Relaxed point defects in La2Ti2O7 (P21)

Each is one defect in a periodic cell, named by the atoms that it adds and removes. Nearby atoms may have rearranged, and its site needn't be the most stable one. Unless it was free, the lattice is the bulk crystal's, which may come from another functional.

N in place of one O atom (La16NO55Ti16, charge -1), loosely relaxed in r2SCAN:
88
Lattice="7.784 -5.5638 -0.0024 7.784 5.5638 -0.0024 -1.9456 0 12.9324" pbc="T T T"
O 3.033 -1.349 0.776
O 10.813 -1.348 0.782
O 6.685 -1.291 0.896
O 6.687 4.28 0.891
La 8.769 -0.034 1.038
La 0.988 -0.034 1.052
O 6.941 -3.97 1.188
O 6.941 1.599 1.189
O 2.771 1.501 1.339
O 10.554 1.505 1.337
La 4.843 0.24 1.46
La 12.621 0.236 1.452
Ti 6.83 -2.512 2.307
Ti 10.692 -2.537 2.257
Ti 10.687 3.038 2.255
Ti 6.838 3.07 2.308
O 4.858 -2.748 2.468
O 8.755 -2.086 2.524
O 4.861 2.824 2.469
O 8.758 3.489 2.506
O 3.319 -0.696 3.484
O 6.44 -0.7 3.521
O 11.071 -0.671 3.479
O 6.413 4.833 3.523
O 6.917 -3.401 4.058
O 6.964 2.135 4.05
O 2.821 2.191 4.077
O 10.553 2.16 4.068
Ti 6.877 -5.163 4.929
Ti 2.876 0.413 4.901
Ti 6.79 0.412 4.926
Ti 10.729 0.418 4.904
La 4.852 -2.316 4.968
La 4.869 3.253 4.973
N 0.978 0.232 5.057
O 8.754 0.195 5.098
La 8.771 -2.364 5.189
La 8.76 3.232 5.214
O 4.913 0.849 5.274
O 12.595 0.843 5.268
O 3.188 -1.03 6.223
O 6.575 -1.03 6.243
O 10.935 -1.033 6.218
O 6.543 4.531 6.247
O 7.004 -3.804 6.701
O 2.725 1.763 6.731
O 7.057 1.768 6.709
O 10.458 1.771 6.725
O 8.756 -1.966 7.657
La 4.86 0.445 7.692
La 12.648 0.447 7.691
O 8.758 3.641 7.667
O 4.859 -2.573 7.89
La 0.972 0.485 7.938
La 8.764 0.462 7.944
O 4.871 2.99 7.894
Ti 2.897 -2.354 8.022
Ti 6.818 -2.371 7.999
Ti 10.692 -2.356 8.017
Ti 6.825 3.2 8
O 3.05 -0.597 8.841
O 10.836 -0.605 8.838
O 6.676 -0.637 8.863
O 6.674 4.934 8.868
O 7.193 -3.475 9.403
O 2.533 2.124 9.437
O 7.201 2.088 9.401
O 10.315 2.122 9.435
O 8.761 0.041 10.441
O 4.869 0.707 10.399
O 12.649 0.705 10.399
O 0.978 0.046 10.452
Ti -0.997 0.271 10.627
Ti 6.786 0.273 10.623
Ti 10.717 0.249 10.662
Ti 2.933 0.251 10.662
La 8.784 -2.543 11.488
La 8.786 3.01 11.482
O 3.068 -1.278 11.574
O 10.852 -1.279 11.576
O 6.676 -1.19 11.732
O 6.681 4.372 11.733
La 4.847 -2.818 11.883
La 4.845 2.741 11.894
O 6.934 -4.071 12.029
O 6.934 1.492 12.027
O 2.803 1.431 12.139
O 10.594 1.43 12.137

N in place of one O atom (La16NO55Ti16, charge +1), loosely relaxed in r2SCAN:
88
Lattice="7.784 -5.5638 -0.0024 7.784 5.5638 -0.0024 -1.9456 0 12.9324" pbc="T T T"
O 10.727 -1.51 0.748
O 2.927 -1.418 0.772
O 6.806 -1.348 0.873
O 6.818 4.172 0.868
La 8.81 -0.077 1.077
La 4.867 0.018 1.071
O 6.882 1.485 1.131
O 6.778 -4.012 1.233
La 12.65 -0.114 1.226
La 0.969 -0.039 1.177
O 10.749 1.359 1.31
O 2.892 1.306 1.527
Ti 10.696 2.871 2.182
Ti 10.712 -2.652 2.273
Ti 6.827 -2.533 2.314
Ti 6.867 2.908 2.252
O 4.897 3.018 2.439
O 8.794 3.219 2.432
O 8.763 -2.27 2.511
O 4.77 -2.188 2.574
O 10.99 -0.636 3.49
O 6.76 -0.751 3.598
O 6.599 4.832 3.554
O 1.755 -0.21 3.907
O 6.819 -3.409 4.033
O 6.945 2.129 4.045
O 10.65 2.222 4.059
O 2.893 2.279 4.147
Ti 6.777 -5.137 4.922
Ti 6.852 0.428 4.943
Ti 10.736 0.436 4.914
La 4.919 3.315 4.944
N 0.998 0.372 5.021
La 4.899 -2.329 5.064
La 8.727 -2.289 5.121
La 8.788 3.289 5.149
O 8.798 0.293 5.18
Ti 2.967 0.63 5.186
O 4.89 0.763 5.155
O 12.64 0.815 5.277
O 3.179 -1.024 6.162
O 10.954 -1.024 6.23
O 6.604 -1.001 6.285
O 6.567 4.56 6.274
O 7.07 -3.792 6.661
O 2.755 1.702 6.746
O 7.006 1.769 6.698
O 10.518 1.792 6.708
O 8.793 -1.955 7.637
O 8.771 3.631 7.644
La 12.674 0.448 7.738
O 4.892 -2.558 7.845
La 4.942 0.469 7.782
La 8.779 0.496 7.925
O 4.869 3 7.874
Ti 2.917 -2.355 8.001
Ti 6.856 -2.35 7.985
Ti 10.714 -2.302 8.025
La 0.961 0.49 7.994
Ti 6.845 3.221 7.984
O 3.068 -0.602 8.838
O 6.725 -0.647 8.887
O 10.853 -0.623 8.877
O 6.691 4.93 8.892
O 7.199 -3.472 9.39
O 2.561 2.124 9.413
O 7.198 2.093 9.389
O 10.347 2.117 9.407
O 0.99 0.053 10.439
O 8.782 0.052 10.439
O 4.887 0.71 10.378
O 12.663 0.715 10.416
Ti 2.956 0.284 10.627
Ti 6.834 0.286 10.646
Ti -0.989 0.283 10.669
Ti 10.731 0.294 10.685
La 8.774 -2.519 11.396
La 8.773 3.057 11.423
O 3.074 -1.181 11.695
O 6.697 -1.178 11.722
O 10.851 -1.19 11.716
O 6.69 4.377 11.719
La 4.887 2.768 11.817
La 4.879 -2.809 11.887
O 6.958 -4.07 12.09
O 2.803 1.504 12.053
O 6.968 1.499 12.055
O 10.596 1.495 12.085

N in place of one O atom (La16NO55Ti16, charge +3), loosely relaxed in r2SCAN:
88
Lattice="7.784 -5.5638 -0.0024 7.784 5.5638 -0.0024 -1.9456 0 12.9324" pbc="T T T"
N 10.87 -2.614 0.763
O 2.976 -1.444 0.774
O 6.756 -1.284 0.89
O 6.84 4.344 0.931
La 1.077 0.026 0.988
La 8.632 0.156 1.035
O 7.033 -3.923 1.181
La 4.843 0.028 1.181
O 6.798 1.659 1.226
La 12.786 0.313 1.305
O 12.069 -2.123 1.437
O 10.62 1.345 1.398
O 2.915 1.673 1.366
Ti 10.765 2.927 2.249
Ti 6.832 -2.499 2.33
O 4.891 -2.749 2.406
Ti 7.025 3.147 2.353
Ti 10.5 -2.274 2.637
O 8.705 -1.893 2.628
O 8.799 3.394 2.555
O 3.284 -0.701 3.438
O 6.388 -0.75 3.544
O 6.36 4.741 3.528
O 11.108 -0.739 3.575
O 6.944 -3.467 4.027
O 6.77 2.137 3.994
O 2.848 2.145 4.094
O 10.617 2.148 4.076
Ti 6.781 -5.197 4.906
Ti 2.928 0.327 4.88
Ti 6.751 0.392 4.906
La 4.871 -2.345 5.012
O 0.958 0.172 4.997
O 8.738 0.256 5.026
Ti 10.693 0.44 5.001
La 4.877 3.225 5.207
La 8.754 3.154 5.241
La 8.707 -2.37 5.331
O 4.837 0.774 5.302
O 12.656 0.783 5.293
O 3.081 -1.075 6.187
O 6.625 -1.025 6.255
O 10.859 -1.02 6.281
O 6.638 4.544 6.253
O 7.064 -3.791 6.655
O 10.463 1.712 6.677
O 2.654 1.778 6.694
O 7.02 1.781 6.653
O 8.759 3.568 7.687
O 4.857 -2.572 7.779
O 8.74 -1.956 7.761
La 4.861 0.435 7.76
La 12.633 0.459 7.793
O 4.859 3.003 7.787
La 0.971 0.445 7.929
Ti 2.906 -2.361 8.014
Ti 6.796 -2.36 7.991
Ti 10.686 -2.36 8.014
La 8.752 0.475 7.988
Ti 6.834 3.198 8.012
O 3.064 -0.66 8.852
O 6.664 -0.682 8.933
O 10.833 -0.665 8.935
O 6.663 4.9 8.872
O 7.119 -3.519 9.366
O 2.58 2.066 9.409
O 7.145 2.056 9.384
O 10.392 2.093 9.412
O 0.981 0.016 10.399
O 4.861 0.713 10.422
O 12.657 0.71 10.44
O 8.759 0.165 10.452
Ti -1 0.28 10.629
Ti 2.926 0.266 10.67
Ti 10.711 0.315 10.712
Ti 6.76 0.358 10.656
La 8.766 -2.513 11.126
La 8.778 3.049 11.422
O 3.057 -1.195 11.724
O 6.688 4.407 11.748
La 4.918 -2.729 11.838
O 6.766 -1.089 11.817
O 10.731 -1.142 11.776
La 4.756 2.851 11.912
O 7.011 -4.04 12.006
O 2.764 1.468 12.078
O 6.871 1.589 12.064
O 10.646 1.551 12.141

N in place of one O atom (La16NO55Ti16, atomic moments summing to 0.7 μB), relaxed in r2SCAN:
88
Lattice="7.784 -5.5638 -0.0024 7.784 5.5638 -0.0024 -1.9456 0 12.9324" pbc="T T T"
O 3.021 -1.353 0.78
O 10.808 -1.349 0.782
O 6.694 -1.29 0.898
O 6.698 4.274 0.893
La 0.987 -0.03 1.05
La 8.771 -0.034 1.049
O 6.933 -3.969 1.183
O 6.941 1.597 1.183
O 2.78 1.505 1.324
O 10.556 1.505 1.325
La 4.841 0.226 1.425
La 12.623 0.227 1.423
Ti 10.697 -2.539 2.248
Ti 10.69 3.025 2.249
Ti 6.834 -2.512 2.298
Ti 6.841 3.055 2.297
O 4.853 -2.734 2.472
O 8.756 -2.095 2.532
O 4.867 2.833 2.47
O 8.758 3.493 2.532
O 3.313 -0.661 3.478
O 6.433 -0.699 3.529
O 11.078 -0.667 3.488
O 6.42 4.871 3.522
O 6.907 -3.411 4.056
O 6.951 2.137 4.054
O 2.829 2.178 4.071
O 10.567 2.161 4.073
Ti 6.745 -5.145 4.93
Ti 2.99 0.428 4.899
Ti 6.806 0.405 4.925
Ti 10.708 0.411 4.902
La 4.851 -2.307 4.968
N 0.975 0.267 5
La 4.867 3.26 4.967
O 8.755 0.197 5.072
La 8.766 -2.399 5.197
La 8.764 3.213 5.206
O 12.61 0.848 5.284
O 4.899 0.851 5.288
O 3.142 -1.011 6.211
O 6.579 -1.027 6.239
O 10.929 -1.028 6.215
O 6.581 4.553 6.237
O 7.029 -3.817 6.696
O 2.698 1.748 6.718
O 7.066 1.773 6.695
O 10.448 1.769 6.719
O 8.756 -1.965 7.659
La 4.865 0.446 7.731
La 12.642 0.447 7.729
O 8.757 3.646 7.674
O 4.857 -2.571 7.853
La 8.757 0.459 7.95
O 4.869 2.992 7.852
Ti 2.892 -2.36 8.025
Ti 6.821 -2.368 7.992
Ti 10.693 -2.361 8.01
La 0.977 0.498 8.008
Ti 6.837 3.197 8.002
O 10.831 -0.621 8.845
O 3.051 -0.611 8.855
O 6.677 -0.648 8.868
O 6.675 4.926 8.873
O 7.179 -3.481 9.394
O 2.55 2.112 9.431
O 7.188 2.079 9.393
O 10.326 2.112 9.432
O 8.762 0.037 10.443
O 4.869 0.7 10.399
O 12.646 0.701 10.396
O 0.98 0.06 10.455
Ti -1.01 0.273 10.634
Ti 6.79 0.268 10.631
Ti 2.943 0.244 10.678
Ti 10.71 0.242 10.671
La 8.783 -2.556 11.501
La 8.782 3.013 11.498
O 3.062 -1.274 11.606
O 10.846 -1.275 11.599
O 6.685 -1.19 11.74
O 6.686 4.378 11.739
La 4.852 -2.813 11.881
La 4.856 2.753 11.88
O 6.926 -4.073 12.03
O 6.933 1.488 12.027
O 2.819 1.435 12.141
O 10.593 1.433 12.135

N in place of one O atom (La16NO55Ti16, charge +2, atomic moments summing to 0.7 μB), loosely relaxed in r2SCAN:
88
Lattice="7.784 -5.5638 -0.0024 7.784 5.5638 -0.0024 -1.9456 0 12.9324" pbc="T T T"
O 3.073 -1.304 0.816
O 10.854 -1.299 0.839
O 6.702 -1.283 0.889
O 6.698 4.286 0.878
La 1.013 -0.022 1.064
La 8.782 -0.027 1.075
O 6.959 -3.969 1.205
O 2.813 1.591 1.23
O 6.966 1.605 1.204
O 10.586 1.582 1.212
La 4.883 0.259 1.481
La 12.66 0.266 1.52
Ti 10.722 3.066 2.223
Ti 6.838 -2.502 2.282
Ti 10.731 -2.511 2.27
Ti 6.88 3.072 2.281
O 4.878 -2.723 2.485
O 4.892 2.834 2.494
O 8.783 3.494 2.52
O 8.787 -2.089 2.553
O 3.302 -0.657 3.494
O 11.106 -0.653 3.521
O 6.498 -0.71 3.57
O 6.457 4.86 3.558
O 6.926 -3.422 4.043
O 6.977 2.136 4.05
O 10.602 2.166 4.05
O 2.834 2.184 4.093
Ti 6.805 -5.131 4.947
Ti 2.951 0.427 4.9
Ti 6.845 0.438 4.949
Ti 10.75 0.492 4.892
La 4.938 3.257 4.926
La 4.882 -2.263 4.974
La 8.738 -2.311 5.09
O 8.803 0.229 5.073
O 0.98 0.26 5.069
La 8.781 3.254 5.177
O 4.899 0.797 5.276
O 12.645 0.854 5.314
O 10.912 -1.098 6.202
O 3.103 -0.992 6.199
O 6.733 -1.023 6.286
O 6.596 4.588 6.264
O 7.078 -3.728 6.656
O 7.043 1.783 6.676
O 10.456 1.769 6.702
O 2.736 1.764 6.792
O 4.802 -2.456 7.727
Ti 10.864 -2.18 7.743
La 4.87 0.434 7.724
O 8.756 3.595 7.657
La 12.72 0.57 7.825
La 0.929 0.456 7.896
O 4.889 2.975 7.93
Ti 6.696 -2.358 8.003
Ti 2.864 -2.33 8.012
La 8.754 0.554 7.978
Ti 6.857 3.189 8.025
N 8.801 -2.145 8.066
O 2.986 -0.548 8.841
O 10.853 -0.52 8.762
O 6.682 -0.654 8.877
O 6.733 4.886 8.893
O 9.46 -2.777 9.063
O 6.796 -3.585 9.314
O 7.18 2.06 9.388
O 10.42 2.132 9.414
O 4.813 0.685 10.334
O 1.032 0.383 10.399
O 8.755 0.157 10.455
O 12.653 0.516 10.455
Ti -0.974 0.201 10.645
Ti 6.782 0.179 10.638
Ti 2.946 0.104 10.725
Ti 10.735 0.112 10.657
O 10.803 -1.487 11.409
O 2.995 -1.41 11.589
La 8.769 -2.727 11.738
O 6.702 -1.264 11.735
La 8.792 2.724 11.67
O 6.828 4.311 11.741
La 4.854 -2.904 11.869
La 4.903 2.736 11.876
O 6.871 -4.142 12.049
O 6.857 1.396 12.046
O 2.901 1.36 12.136
O 10.671 1.271 12.165
